Relaxed structures from a DFT study of SiHCl3 adsorbed on bare θ-TaN(0001), ending in Ta

They can include metastable forms and reference structures, such as a clean host or a free molecule. Learned potentials proposed many of the starting structures, and made any amorphous part.

A slab (Cl3HN36SiTa48), relaxed in r2SCAN+rVV10 with the first 36 atoms held:
89
Lattice="10.1499 0 0 -5.0749 8.79 0 0 0 30" pbc="T T F"
Ta 0 0 5
Ta 5.075 0 5
Ta 2.537 1.465 5
Ta 7.612 1.465 5
Ta 0 2.93 5
Ta 5.075 2.93 5
Ta -2.537 4.395 5
Ta 2.537 4.395 5
Ta 0 5.86 5
Ta 5.075 5.86 5
Ta -2.537 7.325 5
Ta 2.537 7.325 5
N 3.383 0 6.44
N 8.458 0 6.44
N 0.846 1.465 6.44
N 5.921 1.465 6.44
N -1.692 2.93 6.44
N 3.383 2.93 6.44
N 0.846 4.395 6.44
N 5.921 4.395 6.44
N -1.692 5.86 6.44
N 3.383 5.86 6.44
N -4.229 7.325 6.44
N 0.846 7.325 6.44
Ta 0 0 7.88
Ta 5.075 0 7.88
Ta 2.537 1.465 7.88
Ta 7.612 1.465 7.88
Ta 0 2.93 7.88
Ta 5.075 2.93 7.88
Ta -2.537 4.395 7.88
Ta 2.537 4.395 7.88
Ta 0 5.86 7.88
Ta 5.075 5.86 7.88
Ta -2.537 7.325 7.88
Ta 2.537 7.325 7.88
N 0.846 1.464 9.318
N 5.919 1.463 9.317
N 3.38 2.93 9.32
N 8.456 2.932 9.32
N 0.846 4.397 9.323
N 5.921 4.394 9.322
N -1.69 5.861 9.327
N 3.384 5.86 9.323
N -4.226 7.323 9.323
N 0.845 7.323 9.324
N -1.694 8.786 9.325
N 3.382 8.788 9.319
Ta 0.003 -0.001 10.76
Ta 2.535 1.46 10.769
Ta 7.61 1.464 10.759
Ta 0.001 2.933 10.761
Ta 5.071 2.931 10.762
Ta -2.538 4.394 10.774
Ta 2.537 4.395 10.771
Ta 0 5.861 10.781
Ta 5.072 5.856 10.768
Ta -2.535 7.324 10.781
Ta 2.537 7.328 10.772
Ta -0.001 8.786 10.762
N 8.462 0.008 12.173
N 0.844 1.47 12.177
N 5.92 1.47 12.167
N 3.375 2.928 12.181
N 8.454 2.924 12.178
N 0.852 4.388 12.185
N 5.913 4.384 12.18
N -1.679 5.848 12.206
N 3.385 5.861 12.191
N 0.852 7.324 12.195
N 5.899 7.32 12.181
N -1.701 8.784 12.204
Ta 10.114 0.021 13.626
Ta 5.109 0.053 13.648
Ta 7.607 1.474 13.629
Ta -0.024 2.919 13.627
Ta 5.046 2.905 13.632
Ta 2.497 1.485 13.651
Ta -2.519 4.369 13.668
Ta 2.529 4.386 13.655
Ta 0.036 5.851 13.686
Ta 5.115 5.88 13.652
Ta -2.555 7.295 13.675
Ta 2.583 7.326 13.662
H 5.143 0.132 15.556
Cl 6.606 5.73 15.595
Cl 1.792 5.838 15.586
Si -0.994 7.693 15.603
Cl -0.988 7.421 17.627

A slab (Cl3HN36SiTa48), relaxed in r2SCAN+rVV10 with the first 36 atoms held:
89
Lattice="10.1499 0 0 -5.0749 8.79 0 0 0 30" pbc="T T F"
Ta 0 0 5
Ta 5.075 0 5
Ta 2.537 1.465 5
Ta 7.612 1.465 5
Ta 0 2.93 5
Ta 5.075 2.93 5
Ta -2.537 4.395 5
Ta 2.537 4.395 5
Ta 0 5.86 5
Ta 5.075 5.86 5
Ta -2.537 7.325 5
Ta 2.537 7.325 5
N 3.383 0 6.44
N 8.458 0 6.44
N 0.846 1.465 6.44
N 5.921 1.465 6.44
N -1.692 2.93 6.44
N 3.383 2.93 6.44
N 0.846 4.395 6.44
N 5.921 4.395 6.44
N -1.692 5.86 6.44
N 3.383 5.86 6.44
N -4.229 7.325 6.44
N 0.846 7.325 6.44
Ta 0 0 7.88
Ta 5.075 0 7.88
Ta 2.537 1.465 7.88
Ta 7.612 1.465 7.88
Ta 0 2.93 7.88
Ta 5.075 2.93 7.88
Ta -2.537 4.395 7.88
Ta 2.537 4.395 7.88
Ta 0 5.86 7.88
Ta 5.075 5.86 7.88
Ta -2.537 7.325 7.88
Ta 2.537 7.325 7.88
N 0.842 1.468 9.327
N 5.921 1.462 9.323
N -1.69 2.932 9.332
N 3.38 2.93 9.322
N 0.841 4.394 9.335
N 5.924 4.396 9.323
N -1.69 5.86 9.331
N 3.384 5.859 9.323
N -4.227 7.326 9.331
N 0.843 7.32 9.328
N -1.694 8.787 9.329
N 3.385 8.789 9.322
Ta -0.001 0.003 10.767
Ta 2.535 1.462 10.763
Ta 7.614 1.464 10.76
Ta -0.004 2.933 10.784
Ta 5.075 2.929 10.752
Ta -2.535 4.398 10.771
Ta 2.536 4.393 10.764
Ta 0 5.856 10.783
Ta 5.078 5.861 10.764
Ta -2.541 7.326 10.779
Ta 2.535 7.32 10.758
Ta -0.002 8.787 10.766
N 3.379 0.003 12.203
N 0.848 1.471 12.199
N 5.926 1.479 12.171
N 3.383 2.928 12.178
N 8.448 2.925 12.222
N 0.852 4.388 12.232
N 5.917 4.384 12.179
N -1.694 5.854 12.208
N 3.391 5.858 12.181
N 0.854 7.322 12.189
N 5.906 7.329 12.219
N 3.38 8.781 12.178
Ta -0.009 0.025 13.638
Ta 5.098 0.029 13.649
Ta 7.573 1.406 13.628
Ta 2.537 1.488 13.623
Ta 5.057 2.916 13.608
Ta 2.588 4.412 13.636
Ta 7.56 4.386 13.641
Ta 5.045 5.81 13.641
Ta 2.566 7.344 13.615
Ta 0.035 2.897 13.694
Ta -0.021 5.913 13.688
Ta -2.509 7.296 13.68
Cl 8.345 2.87 15.476
Cl 0.964 4.434 15.491
Cl 5.849 7.334 15.469
Si -0.83 7.51 15.61
H -0.906 7.448 17.096

A slab (Cl3HN36SiTa48), relaxed in r2SCAN+rVV10 with the first 36 atoms held:
89
Lattice="10.1499 0 0 -5.0749 8.79 0 0 0 30" pbc="T T F"
Ta 0 0 5
Ta 5.075 0 5
Ta 2.537 1.465 5
Ta 7.612 1.465 5
Ta 0 2.93 5
Ta 5.075 2.93 5
Ta -2.537 4.395 5
Ta 2.537 4.395 5
Ta 0 5.86 5
Ta 5.075 5.86 5
Ta -2.537 7.325 5
Ta 2.537 7.325 5
N 3.383 0 6.44
N 8.458 0 6.44
N 0.846 1.465 6.44
N 5.921 1.465 6.44
N -1.692 2.93 6.44
N 3.383 2.93 6.44
N 0.846 4.395 6.44
N 5.921 4.395 6.44
N -1.692 5.86 6.44
N 3.383 5.86 6.44
N -4.229 7.325 6.44
N 0.846 7.325 6.44
Ta 0 0 7.88
Ta 5.075 0 7.88
Ta 2.537 1.465 7.88
Ta 7.612 1.465 7.88
Ta 0 2.93 7.88
Ta 5.075 2.93 7.88
Ta -2.537 4.395 7.88
Ta 2.537 4.395 7.88
Ta 0 5.86 7.88
Ta 5.075 5.86 7.88
Ta -2.537 7.325 7.88
Ta 2.537 7.325 7.88
N 8.457 0.002 9.323
N 0.844 1.465 9.323
N 5.922 1.464 9.322
N -1.691 2.929 9.327
N 3.383 2.929 9.32
N 0.844 4.393 9.322
N 5.923 4.394 9.322
N -1.693 5.856 9.323
N 3.382 5.861 9.321
N -4.23 7.326 9.321
N 0.845 7.323 9.322
N -1.693 8.788 9.321
Ta -0.002 0.003 10.77
Ta 2.538 1.465 10.766
Ta 7.612 1.468 10.777
Ta -0.001 2.93 10.776
Ta 5.079 2.93 10.764
Ta 2.538 4.395 10.764
Ta 7.613 4.391 10.777
Ta -0.002 5.856 10.769
Ta 5.075 5.862 10.766
Ta -2.54 7.323 10.767
Ta 2.535 7.326 10.767
Ta 0 8.788 10.765
N 8.451 0.003 12.187
N 0.85 1.467 12.184
N 5.912 1.461 12.181
N -1.684 2.929 12.196
N 3.393 2.928 12.172
N 0.852 4.394 12.182
N 5.915 4.394 12.184
N -1.7 5.854 12.186
N 3.38 5.864 12.173
N 0.841 7.318 12.174
N 5.916 7.328 12.176
N -1.697 8.784 12.173
Ta 10.149 0 13.645
Ta 2.555 1.444 13.639
Ta 5.042 2.924 13.627
Ta 2.56 4.409 13.634
Ta 0.004 5.862 13.641
Ta 5.056 5.868 13.638
Ta -2.546 7.308 13.642
Ta 2.532 7.341 13.642
Ta -0.022 8.776 13.638
Ta 7.602 1.456 13.669
Ta 0.073 2.927 13.692
Ta 7.605 4.4 13.672
Cl 7.126 2.949 15.85
Cl 0.235 3.155 16.441
Si 8.645 2.526 17.323
Cl 8.626 0.565 17.77
H -1.81 3.341 18.509

A slab (Cl3HN36SiTa48), relaxed in rev-vdW-DF2 with the first 36 atoms held:
89
Lattice="10.1844 0 0 -5.0922 8.8199 0 0 0 30.102" pbc="T T F"
Ta 0 0 5.017
Ta 5.092 0 5.017
Ta 2.546 1.47 5.017
Ta 7.638 1.47 5.017
Ta 0 2.94 5.017
Ta 5.092 2.94 5.017
Ta -2.546 4.41 5.017
Ta 2.546 4.41 5.017
Ta 0 5.88 5.017
Ta 5.092 5.88 5.017
Ta -2.546 7.35 5.017
Ta 2.546 7.35 5.017
N 3.394 0 6.462
N 8.487 0 6.462
N 0.849 1.47 6.462
N 5.941 1.47 6.462
N -1.698 2.94 6.462
N 3.395 2.94 6.462
N 0.849 4.41 6.462
N 5.941 4.41 6.462
N -1.698 5.88 6.462
N 3.394 5.88 6.462
N -4.243 7.35 6.462
N 0.849 7.35 6.462
Ta 0 0 7.907
Ta 5.092 0 7.907
Ta 2.546 1.47 7.907
Ta 7.638 1.47 7.907
Ta 0 2.94 7.907
Ta 5.092 2.94 7.907
Ta -2.546 4.41 7.907
Ta 2.546 4.41 7.907
Ta 0 5.88 7.907
Ta 5.092 5.88 7.907
Ta -2.546 7.35 7.907
Ta 2.546 7.35 7.907
N 3.394 0 9.353
N 8.486 0.002 9.355
N 0.846 1.472 9.355
N 5.943 1.47 9.355
N -1.698 2.939 9.36
N 3.394 2.94 9.352
N 0.846 4.407 9.355
N 5.943 4.409 9.355
N -1.699 5.876 9.355
N 3.394 5.88 9.353
N -4.244 7.349 9.352
N 0.848 7.349 9.353
Ta -0.002 0.004 10.803
Ta 5.094 0 10.802
Ta 2.545 1.472 10.802
Ta 7.639 1.472 10.815
Ta -0.003 2.94 10.815
Ta 5.096 2.94 10.803
Ta -2.545 4.407 10.815
Ta 2.545 4.409 10.801
Ta -0.002 5.877 10.803
Ta 5.094 5.88 10.802
Ta -2.546 7.348 10.801
Ta 2.545 7.352 10.802
N 8.483 0.002 12.225
N 0.848 1.474 12.226
N 5.945 1.468 12.225
N 3.398 2.939 12.21
N 0.847 4.404 12.224
N 5.945 4.411 12.226
N -1.702 5.876 12.224
N 3.394 5.879 12.206
N 0.847 7.346 12.211
N 5.938 7.352 12.21
N -1.698 8.818 12.206
N 8.486 2.939 12.256
Ta 7.627 1.45 13.733
Ta 2.561 1.457 13.681
Ta 0.025 2.94 13.734
Ta 5.063 2.939 13.674
Ta -2.559 4.432 13.734
Ta 2.557 4.419 13.68
Ta 0.01 5.898 13.671
Ta 5.073 5.886 13.681
Ta 2.552 7.332 13.68
Ta -2.544 7.364 13.68
Ta -5.078 8.794 13.674
Ta -0.018 8.816 13.68
Cl 7.51 1.249 16.441
Cl 0.239 2.93 16.466
Cl 7.509 4.612 16.465
Si 8.479 2.928 17.175
H 8.477 2.924 18.66

A slab (Cl3HN36SiTa48), relaxed in vdW-DF2 with the first 36 atoms held:
89
Lattice="10.427 0 0 -5.2135 9.03 0 0 0 30.819" pbc="T T F"
Ta 0 0 5.137
Ta 5.214 0 5.137
Ta 2.606 1.505 5.137
Ta 7.82 1.505 5.137
Ta 0 3.01 5.137
Ta 5.214 3.01 5.137
Ta -2.606 4.515 5.137
Ta 2.606 4.515 5.137
Ta 0 6.02 5.137
Ta 5.213 6.02 5.137
Ta -2.606 7.525 5.137
Ta 2.606 7.525 5.137
N 3.475 0 6.616
N 8.689 0 6.616
N 0.869 1.505 6.616
N 6.083 1.505 6.616
N -1.738 3.01 6.616
N 3.475 3.01 6.616
N 0.869 4.515 6.616
N 6.083 4.515 6.616
N -1.738 6.02 6.616
N 3.475 6.02 6.616
N -4.345 7.525 6.616
N 0.869 7.525 6.616
Ta 0 0 8.095
Ta 5.214 0 8.095
Ta 2.606 1.505 8.095
Ta 7.82 1.505 8.095
Ta 0 3.01 8.095
Ta 5.214 3.01 8.095
Ta -2.606 4.515 8.095
Ta 2.606 4.515 8.095
Ta 0 6.02 8.095
Ta 5.213 6.02 8.095
Ta -2.606 7.525 8.095
Ta 2.606 7.525 8.095
N 3.475 -0.001 9.577
N 8.689 -0.001 9.577
N 0.868 1.504 9.577
N 6.082 1.504 9.577
N -1.738 3.009 9.577
N 3.475 3.009 9.577
N 0.868 4.514 9.577
N 6.082 4.514 9.577
N -1.738 6.019 9.577
N 3.475 6.019 9.577
N -4.345 7.524 9.577
N 0.868 7.524 9.577
Ta 0 0 11.064
Ta 5.213 0 11.064
Ta 2.607 1.505 11.064
Ta 7.82 1.505 11.065
Ta 0 3.01 11.065
Ta 5.213 3.01 11.064
Ta -2.607 4.515 11.065
Ta 2.607 4.515 11.064
Ta 0 6.02 11.064
Ta 5.213 6.02 11.064
Ta -2.607 7.525 11.064
Ta 2.607 7.525 11.064
N 0.867 1.504 12.503
N 6.082 1.504 12.503
N 3.475 3.008 12.502
N 8.688 3.008 12.505
N 0.867 4.513 12.503
N 6.082 4.513 12.503
N -1.739 6.018 12.503
N 3.474 6.018 12.502
N 0.868 7.523 12.502
N 6.081 7.523 12.502
N -1.739 9.028 12.502
N 3.474 9.029 12.503
Ta 2.605 1.501 14.021
Ta 7.818 1.501 14.024
Ta 0 3.007 14.024
Ta 5.209 3.007 14.02
Ta 2.605 4.512 14.021
Ta 7.817 4.513 14.024
Ta -0.001 6.019 14.02
Ta 5.21 6.016 14.021
Ta -2.608 7.522 14.021
Ta 2.606 7.522 14.021
Ta -0.002 9.028 14.021
Ta 5.213 9.025 14.02
Cl 7.697 1.291 17.996
Cl 0.196 2.981 18.015
Cl 7.697 4.67 18.015
Si 8.67 2.977 18.693
H 8.666 2.969 20.156

A slab (Cl3HN36SiTa48), relaxed in rev-vdW-DF2 with the first 36 atoms held:
89
Lattice="10.1844 0 0 -5.0922 8.8199 0 0 0 30.102" pbc="T T F"
Ta 0 0 5.017
Ta 5.092 0 5.017
Ta 2.546 1.47 5.017
Ta 7.638 1.47 5.017
Ta 0 2.94 5.017
Ta 5.092 2.94 5.017
Ta -2.546 4.41 5.017
Ta 2.546 4.41 5.017
Ta 0 5.88 5.017
Ta 5.092 5.88 5.017
Ta -2.546 7.35 5.017
Ta 2.546 7.35 5.017
N 3.394 0 6.462
N 8.487 0 6.462
N 0.849 1.47 6.462
N 5.941 1.47 6.462
N -1.698 2.94 6.462
N 3.395 2.94 6.462
N 0.849 4.41 6.462
N 5.941 4.41 6.462
N -1.698 5.88 6.462
N 3.394 5.88 6.462
N -4.243 7.35 6.462
N 0.849 7.35 6.462
Ta 0 0 7.907
Ta 5.092 0 7.907
Ta 2.546 1.47 7.907
Ta 7.638 1.47 7.907
Ta 0 2.94 7.907
Ta 5.092 2.94 7.907
Ta -2.546 4.41 7.907
Ta 2.546 4.41 7.907
Ta 0 5.88 7.907
Ta 5.092 5.88 7.907
Ta -2.546 7.35 7.907
Ta 2.546 7.35 7.907
N 8.489 0 9.352
N 0.846 1.474 9.358
N 5.941 1.468 9.353
N -1.694 2.943 9.362
N 3.391 2.94 9.354
N 0.845 4.409 9.365
N 5.944 4.411 9.354
N -1.695 5.88 9.36
N 3.395 5.878 9.353
N 0.846 7.346 9.358
N -4.242 7.352 9.361
N -1.699 8.819 9.361
Ta -0.001 0.004 10.802
Ta 2.545 1.466 10.806
Ta 7.641 1.472 10.795
Ta -0.002 2.943 10.821
Ta 5.092 2.94 10.79
Ta -2.543 4.413 10.806
Ta 2.544 4.407 10.802
Ta 0.001 5.876 10.818
Ta 5.093 5.881 10.8
Ta 2.544 7.345 10.794
Ta -2.55 7.352 10.813
Ta -0.001 8.819 10.801
N 0.854 1.474 12.245
N 5.95 1.488 12.206
N 3.396 2.937 12.221
N 5.934 4.402 12.219
N -1.695 5.871 12.246
N 3.398 5.876 12.221
N 0.857 7.344 12.226
N 5.92 7.354 12.248
N 3.392 8.815 12.214
N 8.481 2.938 12.256
N 0.851 4.408 12.271
N -1.698 8.816 12.251
Ta -0.009 0.028 13.677
Ta 5.141 0.034 13.692
Ta 7.612 1.414 13.669
Ta 2.555 1.483 13.685
Ta 0.035 2.912 13.74
Ta 5.071 2.924 13.657
Ta 2.593 4.424 13.681
Ta 7.591 4.407 13.682
Ta 5.056 5.825 13.685
Ta -0.027 5.949 13.724
Ta -2.54 7.304 13.707
Ta 2.569 7.373 13.657
Cl 8.368 2.89 15.53
Cl 0.951 4.482 15.541
Cl 5.843 7.355 15.515
Si -0.925 7.747 15.662
H -1.134 7.622 17.141

A slab (Cl3HN36SiTa48), relaxed in vdW-DF2 with the first 36 atoms held:
89
Lattice="10.427 0 0 -5.2135 9.03 0 0 0 30.819" pbc="T T F"
Ta 0 0 5.137
Ta 5.214 0 5.137
Ta 2.606 1.505 5.137
Ta 7.82 1.505 5.137
Ta 0 3.01 5.137
Ta 5.214 3.01 5.137
Ta -2.606 4.515 5.137
Ta 2.606 4.515 5.137
Ta 0 6.02 5.137
Ta 5.213 6.02 5.137
Ta -2.606 7.525 5.137
Ta 2.606 7.525 5.137
N 3.475 0 6.616
N 8.689 0 6.616
N 0.869 1.505 6.616
N 6.083 1.505 6.616
N -1.738 3.01 6.616
N 3.475 3.01 6.616
N 0.869 4.515 6.616
N 6.083 4.515 6.616
N -1.738 6.02 6.616
N 3.475 6.02 6.616
N -4.345 7.525 6.616
N 0.869 7.525 6.616
Ta 0 0 8.095
Ta 5.214 0 8.095
Ta 2.606 1.505 8.095
Ta 7.82 1.505 8.095
Ta 0 3.01 8.095
Ta 5.214 3.01 8.095
Ta -2.606 4.515 8.095
Ta 2.606 4.515 8.095
Ta 0 6.02 8.095
Ta 5.213 6.02 8.095
Ta -2.606 7.525 8.095
Ta 2.606 7.525 8.095
N 8.69 0 9.573
N 0.866 1.507 9.578
N 6.082 1.505 9.576
N -1.738 3.014 9.584
N 3.476 3.008 9.577
N 0.865 4.513 9.583
N 6.085 4.515 9.579
N -1.739 6.02 9.581
N 3.478 6.017 9.574
N -4.342 7.527 9.584
N 0.868 7.521 9.575
N -1.742 9.029 9.585
Ta 2.611 7.516 11.045
Ta 10.422 0 11.061
Ta 2.6 1.506 11.064
Ta 7.818 1.508 11.057
Ta -0.008 3.015 11.073
Ta 5.219 3.009 11.061
Ta -2.607 4.52 11.07
Ta 2.608 4.507 11.057
Ta -0.002 6.014 11.063
Ta 5.221 6.022 11.061
Ta -2.609 7.533 11.081
Ta -0.003 9.023 11.058
N 3.477 0.005 12.549
N 0.83 1.509 12.502
N 6.085 1.506 12.506
N 3.496 3.021 12.497
N 8.68 3.015 12.549
N 0.864 4.516 12.547
N 6.079 4.513 12.515
N -1.738 6.031 12.535
N 3.487 6.004 12.501
N 0.887 7.498 12.475
N 3.472 9.024 12.495
N -4.346 7.533 12.553
Ta -0.004 0.042 14.011
Ta 7.8 1.435 14.01
Ta 2.55 1.557 14.007
Ta 5.172 2.983 14.022
Ta 2.675 4.541 14.01
Ta 7.769 4.548 14.022
Ta 5.193 5.948 14.017
Ta -0.016 6.098 14.016
Ta 2.626 7.548 13.973
Ta 0.091 9 14.007
Ta 0.015 2.975 14.056
Ta -2.534 7.514 14.075
Cl 8.557 2.969 15.928
Cl 0.972 4.631 15.921
Cl 6.015 7.499 15.925
Si 3.864 0.705 15.954
H 3.914 0.595 17.438
